Relaxed point defects in SrCu2O2 (I41/amd)

Each is one defect in a periodic cell, named by the atoms that it adds and removes. Nearby atoms may have rearranged, and its site needn't be the most stable one. Unless it was free, the lattice is the bulk crystal's, which may come from another functional.

One interstitial O atom (Cu8O9Sr4, net moment 2 μB), relaxed in r2SCAN with the lattice free:
21
Lattice="2.8265 -3.0016 -4.5766 -0.1755 -0.1742 -9.1523 5.8496 5.8491 0.1894" pbc="T T T"
O 2.801 1.285 -10.222
Sr 5.389 1.506 -10.174
O 5.61 4.095 -10.127
Cu 2.684 -0.182 -9.124
O 2.389 -1.633 -8.081
O 5.699 1.424 -7.759
Sr 5.649 4.011 -7.585
Cu 1.273 1.206 -6.851
Cu 4.155 1.286 -6.732
O 2.681 0.654 -5.867
Sr 2.962 -1.741 -5.693
O 4.242 2.828 -5.598
O 6.416 4.389 -5.33
Cu 0.015 -0.052 -4.535
Cu 5.784 2.916 -4.464
Sr 3.06 1.421 -3.611
O 5.647 1.371 -3.438
O 2.854 -1.168 -3.304
Cu 1.403 -1.463 -2.262
Cu 4.352 4.347 -2.114
Cu 2.899 2.894 0.07
